Relaxed surfaces of Te3K2Sb2 (R-3m)

Miller indices refer to the conventional cell with roughly a = 5.3 Å, c = 35.9 Å. A slab's termination, or an adsorbate's site, needn't be the most stable one. Unless it was free, the lattice is the bulk crystal's, which may come from another functional.

A (10-14) slab (16 K, 16 Sb and 24 Te atoms), relaxed in r2SCAN+rVV10 with the first 26 atoms held:
56
Lattice="5.3031 0 0 0 26.5105 0 0 0 31.8528" pbc="T T F"
Sb 0 9.505 13.186
Sb 0 22.76 13.186
Te 2.652 12.639 13.279
Te 2.652 25.894 13.279
K 2.652 5.008 13.802
K 2.652 18.263 13.802
K 0 1.357 13.978
K 0 14.612 13.978
Te 0 6.982 14.5
Te 0 20.237 14.5
Sb 2.652 10.116 14.594
Sb 2.652 23.371 14.594
Te 0 4.243 15.926
Te 0 17.499 15.926
Sb 2.652 11.626 17.259
Sb 2.652 24.882 17.259
Te 0 1.505 17.353
Te 0 14.76 17.353
K 0 7.13 17.875
K 0 20.385 17.875
K 2.652 3.479 18.051
K 2.652 16.734 18.051
Te 2.652 9.103 18.573
Te 2.652 22.358 18.573
Sb 0 12.237 18.667
Sb 0 25.492 18.667
Te 0 22.578 8.042
Te 0 25.278 8.23
Te 0 8.416 8.808
K 0 15.936 9.247
K 0 1.93 9.408
Te 2.652 4.277 9.399
Te 2.652 18.066 9.568
Sb 2.652 7.049 9.972
K 2.652 24.308 10.174
K 2.652 10.544 10.558
Sb 0 21.345 10.578
Sb 2.652 20.303 11.227
Te 2.652 15.771 11.268
Te 2.652 2.414 11.514
Sb 0 7.156 11.513
Sb 0 14.586 20.34
Te 2.652 19.328 20.339
Sb 2.652 1.439 20.626
Te 2.652 5.971 20.584
Sb 0 0.397 21.275
K 2.652 11.197 21.295
K 2.652 23.945 21.679
Sb 2.652 14.693 21.881
Te 2.652 3.676 22.285
K 0 19.812 22.445
Te 2.652 17.465 22.454
K 0 5.806 22.606
Te 0 13.326 23.045
Te 0 22.974 23.623
Te 0 25.674 23.81

A (10-17) slab (8 K, 8 Sb and 12 Te atoms), relaxed in r2SCAN+rVV10 with the first 10 atoms held:
28
Lattice="5.3031 0 0 -2.6516 15.9073 0 0 0 28.5941" pbc="T T F"
Te 2.652 7.438 12.109
K 0 9.524 12.279
Sb 0 4.384 12.821
Te 0 12.813 13.424
Sb 2.652 5.335 14.026
K 2.652 0.195 14.568
Te 0 2.282 14.738
Te 0 10.532 15.503
K 2.652 12.618 15.673
Sb 2.652 7.478 16.215
K 0 9.666 7.099
Te 2.652 11.633 7.643
Te 0 3.69 8.319
K 2.652 5.708 9.19
Te 2.652 9.423 9.351
Sb 2.652 1.297 10.034
Sb 0 2.395 10.721
K 2.652 12.568 10.934
Te 0 14.634 10.9
Te 2.652 15.745 17.14
Sb 0 8.084 17.404
K 0 4.19 17.521
Sb 0 10.809 18.322
Te 2.652 6.53 18.963
K 2.652 0.584 19.149
Sb 2.652 11.53 19.237
Te 2.652 14.262 19.546
Te 2.652 3.919 19.7

A (10-11) slab (8 K, 8 Sb and 12 Te atoms), relaxed in r2SCAN+rVV10 with the first 14 atoms held:
28
Lattice="5.3031 0 0 -2.6516 11.8553 0 0 0 32.6873" pbc="T T F"
K 0 2.041 12.334
Sb 2.652 6.476 13.301
Te 2.652 3.655 13.668
Te 2.652 0.593 14.067
Te 0 9.387 14.465
Sb 0 6.566 14.833
K 2.652 11 15.799
K 2.652 2.634 16.888
Sb 0 7.069 17.855
Te 0 4.248 18.222
Te 0 1.186 18.621
Te 2.652 9.98 19.019
Sb 2.652 7.159 19.387
K 0 11.593 20.353
K 2.652 0.168 8.371
Te 2.652 7.835 8.67
Te 0 2.275 8.897
Sb 0 4.969 9.128
Te 2.652 10.328 9.901
Sb 2.652 5.582 10.466
K 0 8.557 11.157
K 0 5.077 21.531
Sb 2.652 8.052 22.222
Te 2.652 3.306 22.786
Sb 0 8.665 23.559
Te 0 11.359 23.79
Te 2.652 5.799 24.017
K 0 1.611 24.316

A (01-12) slab (16 K, 16 Sb and 24 Te atoms), relaxed in r2SCAN+rVV10 with the first 26 atoms held:
56
Lattice="10.6063 0 0 0 12.1482 0 0 0 33.3375" pbc="T T F"
K 0 10.668 12.656
K 5.303 10.668 12.656
Te 2.652 5.688 12.941
Te 7.955 5.688 12.941
Te 2.652 8.676 13.72
Te 7.955 8.676 13.72
Te 2.652 11.663 14.498
Te 7.955 11.663 14.498
K 0 6.684 14.783
K 5.303 6.684 14.783
Sb 2.652 2.268 15.215
Sb 7.955 2.268 15.215
Sb 0 1.777 16.669
Sb 5.303 1.777 16.669
K 2.652 9.51 17.101
K 7.955 9.51 17.101
Te 0 4.53 17.386
Te 5.303 4.53 17.386
Te 0 7.518 18.164
Te 5.303 7.518 18.164
Te 0 10.506 18.942
Te 5.303 10.506 18.942
K 2.652 5.526 19.227
K 7.955 5.526 19.227
Sb 0 1.111 19.659
Sb 5.303 1.111 19.659
Te 5.303 7.126 7.748
Te 0 6.798 8.015
K 2.566 11.564 8.267
K 8.04 11.564 8.267
Sb 0 4.101 9.039
Te 5.303 9.532 9.051
Te 0 9.299 9.222
Te 5.303 0.799 9.759
Te 0 0.997 9.99
K 2.796 7.387 10.103
K 7.81 7.387 10.103
Sb 5.303 3.337 10.77
Sb 0 3.259 11.692
Sb 2.983 2.925 12.403
Sb 7.624 2.925 12.403
Sb 2.574 0.65 20.816
Sb 8.032 0.65 20.816
K 0 8.597 21.68
K 5.303 8.885 21.882
Te 2.562 3.086 22.174
Te 8.045 3.086 22.174
Te 2.746 6.695 22.693
Te 7.86 6.695 22.693
Sb 5.303 0.887 22.907
Sb 2.764 11.734 23.489
Sb 7.842 11.734 23.489
K 5.303 4.549 23.693
K 0 4.732 23.716
Te 2.452 9.017 24.233
Te 8.155 9.017 24.233
